Relaxed structures from a DFT study of RhH(CO) adsorbed on Rh(111)

They can include metastable forms and reference structures, such as a clean host or a free molecule. Learned potentials proposed many of the starting structures, and made any amorphous part.

A slab (CHORh65), relaxed in rev-vdW-DF2 with the first 32 atoms held:
68
Lattice="10.7803 0 0 -5.3901 9.336 0 0 0 22.5" pbc="T T F"
Rh 0 1.556 6
Rh 2.695 1.556 6
Rh 5.39 1.556 6
Rh 8.085 1.556 6
Rh -1.347 3.89 6
Rh 1.347 3.89 6
Rh 4.043 3.89 6
Rh 6.738 3.89 6
Rh -2.695 6.224 6
Rh 0 6.224 6
Rh 2.695 6.224 6
Rh 5.39 6.224 6
Rh -4.043 8.558 6
Rh -1.348 8.558 6
Rh 1.348 8.558 6
Rh 4.043 8.558 6
Rh 1.347 0.778 8.2
Rh 4.043 0.778 8.2
Rh 6.738 0.778 8.2
Rh 9.433 0.778 8.2
Rh 0 3.112 8.2
Rh 2.695 3.112 8.2
Rh 5.39 3.112 8.2
Rh 8.085 3.112 8.2
Rh -1.347 5.446 8.2
Rh 1.347 5.446 8.2
Rh 4.043 5.446 8.2
Rh 6.738 5.446 8.2
Rh -2.695 7.78 8.2
Rh 0 7.78 8.2
Rh 2.695 7.78 8.2
Rh 5.39 7.78 8.2
Rh 4.044 7 10.35
Rh -0.003 0.006 10.369
Rh 2.687 0.004 10.353
Rh 8.09 0.001 10.367
Rh -1.345 2.33 10.371
Rh 1.341 2.332 10.373
Rh 4.034 2.345 10.365
Rh 6.738 2.34 10.364
Rh -0.003 4.667 10.367
Rh 2.688 4.675 10.381
Rh 5.384 4.683 10.377
Rh 8.082 4.668 10.367
Rh -1.352 7.003 10.368
Rh 1.356 6.996 10.382
Rh 6.719 7.003 10.371
Rh 0.004 9.333 10.364
Rh 2.719 1.569 12.526
Rh 5.379 1.558 12.525
Rh 8.038 1.585 12.526
Rh -1.349 3.885 12.537
Rh 1.325 3.881 12.537
Rh 4.039 3.872 12.534
Rh 6.731 3.895 12.536
Rh -2.695 6.225 12.533
Rh -0.022 6.224 12.531
Rh -1.352 8.564 12.533
Rh 1.324 8.571 12.536
Rh 3.993 8.572 12.533
Rh 2.666 6.204 12.595
Rh 5.409 6.195 12.598
Rh -3.994 8.543 12.594
Rh -0.008 1.575 12.667
C -5.363 9.31 13.895
H 3.043 5.939 14.375
Rh 4.142 7.171 14.588
O 5.316 8.963 15.081

A slab (CHORh65), relaxed in rev-vdW-DF2 with the first 32 atoms held:
68
Lattice="10.7803 0 0 -5.3901 9.336 0 0 0 22.5" pbc="T T F"
Rh 0 1.556 6
Rh 2.695 1.556 6
Rh 5.39 1.556 6
Rh 8.085 1.556 6
Rh -1.347 3.89 6
Rh 1.347 3.89 6
Rh 4.043 3.89 6
Rh 6.738 3.89 6
Rh -2.695 6.224 6
Rh 0 6.224 6
Rh 2.695 6.224 6
Rh 5.39 6.224 6
Rh -4.043 8.558 6
Rh -1.348 8.558 6
Rh 1.348 8.558 6
Rh 4.043 8.558 6
Rh 1.347 0.778 8.2
Rh 4.043 0.778 8.2
Rh 6.738 0.778 8.2
Rh 9.433 0.778 8.2
Rh 0 3.112 8.2
Rh 2.695 3.112 8.2
Rh 5.39 3.112 8.2
Rh 8.085 3.112 8.2
Rh -1.347 5.446 8.2
Rh 1.347 5.446 8.2
Rh 4.043 5.446 8.2
Rh 6.738 5.446 8.2
Rh -2.695 7.78 8.2
Rh 0 7.78 8.2
Rh 2.695 7.78 8.2
Rh 5.39 7.78 8.2
Rh 2.69 -0.001 10.365
Rh 5.38 0.001 10.37
Rh 8.079 0.011 10.368
Rh 10.777 0.001 10.37
Rh 1.342 2.336 10.364
Rh 4.038 2.336 10.364
Rh 6.735 2.345 10.376
Rh 9.425 2.345 10.372
Rh -0.018 4.669 10.378
Rh 2.689 4.668 10.368
Rh 5.399 4.67 10.38
Rh 8.079 4.672 10.362
Rh -4.041 7 10.377
Rh -1.36 7 10.378
Rh 1.334 7 10.366
Rh 4.045 6.999 10.366
Rh 8.079 1.545 12.537
Rh -0.003 1.552 12.534
Rh 2.688 1.56 12.53
Rh 5.377 1.553 12.534
Rh 1.347 3.894 12.532
Rh 4.027 3.892 12.532
Rh 0.009 6.232 12.536
Rh 2.686 6.231 12.531
Rh 5.363 6.237 12.538
Rh -4.058 8.576 12.535
Rh -1.35 8.571 12.535
Rh 1.342 8.559 12.53
Rh 4.03 8.561 12.531
Rh -1.314 3.877 12.558
Rh 6.691 3.881 12.557
Rh -2.705 6.259 12.599
H -2.719 6.282 14.264
Rh 8.076 4.437 14.615
C 8.086 2.787 15.434
O 8.092 1.764 15.974

A slab (CHORh65), relaxed in rev-vdW-DF2 with the first 32 atoms held:
68
Lattice="10.7803 0 0 -5.3901 9.336 0 0 0 22.5" pbc="T T F"
Rh 0 1.556 6
Rh 2.695 1.556 6
Rh 5.39 1.556 6
Rh 8.085 1.556 6
Rh -1.347 3.89 6
Rh 1.347 3.89 6
Rh 4.043 3.89 6
Rh 6.738 3.89 6
Rh -2.695 6.224 6
Rh 0 6.224 6
Rh 2.695 6.224 6
Rh 5.39 6.224 6
Rh -4.043 8.558 6
Rh -1.348 8.558 6
Rh 1.348 8.558 6
Rh 4.043 8.558 6
Rh 1.347 0.778 8.2
Rh 4.043 0.778 8.2
Rh 6.738 0.778 8.2
Rh 9.433 0.778 8.2
Rh 0 3.112 8.2
Rh 2.695 3.112 8.2
Rh 5.39 3.112 8.2
Rh 8.085 3.112 8.2
Rh -1.347 5.446 8.2
Rh 1.347 5.446 8.2
Rh 4.043 5.446 8.2
Rh 6.738 5.446 8.2
Rh -2.695 7.78 8.2
Rh 0 7.78 8.2
Rh 2.695 7.78 8.2
Rh 5.39 7.78 8.2
Rh 2.684 0.001 10.366
Rh 8.088 0.002 10.373
Rh 10.767 0.003 10.385
Rh 1.33 2.323 10.385
Rh 4.039 2.332 10.364
Rh 6.75 2.325 10.376
Rh 9.43 2.332 10.361
Rh -2.693 4.668 10.366
Rh -0.005 4.667 10.366
Rh 2.691 4.67 10.365
Rh 5.387 4.671 10.366
Rh -1.351 7.003 10.363
Rh 1.347 7.005 10.367
Rh 4.042 7.026 10.397
Rh 6.729 7.009 10.367
Rh 0.004 9.333 10.365
Rh 2.709 1.557 12.532
Rh 5.383 1.557 12.531
Rh 8.051 1.577 12.527
Rh -1.355 3.908 12.543
Rh 1.351 3.896 12.531
Rh 4.04 3.886 12.528
Rh 6.733 3.886 12.53
Rh -2.696 6.221 12.529
Rh -0.008 6.224 12.531
Rh 2.677 6.204 12.529
Rh 5.401 6.195 12.534
Rh -4.014 8.543 12.531
Rh 1.323 8.548 12.54
Rh -1.348 8.558 12.528
Rh 0.03 1.579 12.586
Rh 4.043 8.507 12.691
H 0.027 1.565 14.347
Rh 9.233 0.998 14.659
C 4.183 8.405 14.651
O 4.39 7.683 15.566

A slab (CHORh65), relaxed in rev-vdW-DF2 with the first 32 atoms held:
68
Lattice="10.7803 0 0 -5.3901 9.336 0 0 0 22.5" pbc="T T F"
Rh 0 1.556 6
Rh 2.695 1.556 6
Rh 5.39 1.556 6
Rh 8.085 1.556 6
Rh -1.347 3.89 6
Rh 1.347 3.89 6
Rh 4.043 3.89 6
Rh 6.738 3.89 6
Rh -2.695 6.224 6
Rh 0 6.224 6
Rh 2.695 6.224 6
Rh 5.39 6.224 6
Rh -4.043 8.558 6
Rh -1.348 8.558 6
Rh 1.348 8.558 6
Rh 4.043 8.558 6
Rh 1.347 0.778 8.2
Rh 4.043 0.778 8.2
Rh 6.738 0.778 8.2
Rh 9.433 0.778 8.2
Rh 0 3.112 8.2
Rh 2.695 3.112 8.2
Rh 5.39 3.112 8.2
Rh 8.085 3.112 8.2
Rh -1.347 5.446 8.2
Rh 1.347 5.446 8.2
Rh 4.043 5.446 8.2
Rh 6.738 5.446 8.2
Rh -2.695 7.78 8.2
Rh 0 7.78 8.2
Rh 2.695 7.78 8.2
Rh 5.39 7.78 8.2
Rh 2.69 0.007 10.366
Rh 5.387 0.015 10.378
Rh 8.081 0.011 10.37
Rh 10.775 0.004 10.365
Rh 1.345 2.335 10.365
Rh 4.04 2.341 10.363
Rh 6.728 2.339 10.377
Rh 9.423 2.339 10.367
Rh -0.003 4.672 10.367
Rh 2.701 4.668 10.378
Rh 5.384 4.667 10.381
Rh 8.082 4.672 10.366
Rh -1.353 7.007 10.366
Rh 1.346 7.008 10.366
Rh 4.045 7.003 10.369
Rh 6.731 7.002 10.368
Rh -0.006 1.562 12.529
Rh 2.676 1.557 12.532
Rh 8.096 1.554 12.544
Rh -1.344 3.9 12.531
Rh 1.336 3.901 12.53
Rh -2.696 6.236 12.528
Rh -0.006 6.232 12.53
Rh 2.686 6.233 12.532
Rh 5.382 6.25 12.543
Rh -4.048 8.564 12.532
Rh -1.35 8.561 12.529
Rh 1.34 8.562 12.532
Rh 4.037 8.565 12.532
Rh 5.387 1.542 12.566
Rh 4.013 3.909 12.57
Rh 6.753 3.905 12.597
H 6.782 3.963 14.265
Rh 5.215 3.026 14.639
C 3.788 2.196 15.46
O 2.903 1.683 16.002

A slab (CHORh65), relaxed in rev-vdW-DF2 with the first 32 atoms held:
68
Lattice="10.7803 0 0 -5.3901 9.336 0 0 0 22.5" pbc="T T F"
Rh 0 1.556 6
Rh 2.695 1.556 6
Rh 5.39 1.556 6
Rh 8.085 1.556 6
Rh -1.347 3.89 6
Rh 1.347 3.89 6
Rh 4.043 3.89 6
Rh 6.738 3.89 6
Rh -2.695 6.224 6
Rh 0 6.224 6
Rh 2.695 6.224 6
Rh 5.39 6.224 6
Rh -4.043 8.558 6
Rh -1.348 8.558 6
Rh 1.348 8.558 6
Rh 4.043 8.558 6
Rh 1.347 0.778 8.2
Rh 4.043 0.778 8.2
Rh 6.738 0.778 8.2
Rh 9.433 0.778 8.2
Rh 0 3.112 8.2
Rh 2.695 3.112 8.2
Rh 5.39 3.112 8.2
Rh 8.085 3.112 8.2
Rh -1.347 5.446 8.2
Rh 1.347 5.446 8.2
Rh 4.043 5.446 8.2
Rh 6.738 5.446 8.2
Rh -2.695 7.78 8.2
Rh 0 7.78 8.2
Rh 2.695 7.78 8.2
Rh 5.39 7.78 8.2
Rh 6.732 2.329 10.347
Rh 2.688 0.003 10.365
Rh 5.383 0.002 10.369
Rh 8.077 0 10.368
Rh 1.342 2.343 10.366
Rh 4.041 2.35 10.38
Rh 9.423 2.339 10.365
Rh -0.006 4.672 10.369
Rh 2.697 4.673 10.376
Rh 5.388 4.667 10.354
Rh 8.076 4.673 10.376
Rh -1.352 7.003 10.368
Rh 1.341 7.001 10.381
Rh 4.022 7.006 10.351
Rh 6.733 6.996 10.383
Rh 5.38 9.332 10.37
Rh -0.008 1.559 12.529
Rh 2.695 1.567 12.528
Rh 5.382 1.566 12.528
Rh 8.07 1.567 12.528
Rh -1.327 3.875 12.539
Rh 1.324 3.888 12.539
Rh -0.03 6.231 12.534
Rh 5.371 6.27 12.547
Rh -4.052 8.601 12.535
Rh -1.367 8.559 12.53
Rh 1.328 8.568 12.534
Rh 4.026 8.58 12.538
Rh 4.02 3.88 12.607
Rh 6.75 3.87 12.595
Rh 2.664 6.236 12.591
Rh -2.7 6.234 12.674
C 6.731 5.399 13.939
H 2.616 5.796 14.392
Rh 4.222 5.458 14.603
O 6.381 5.333 15.12
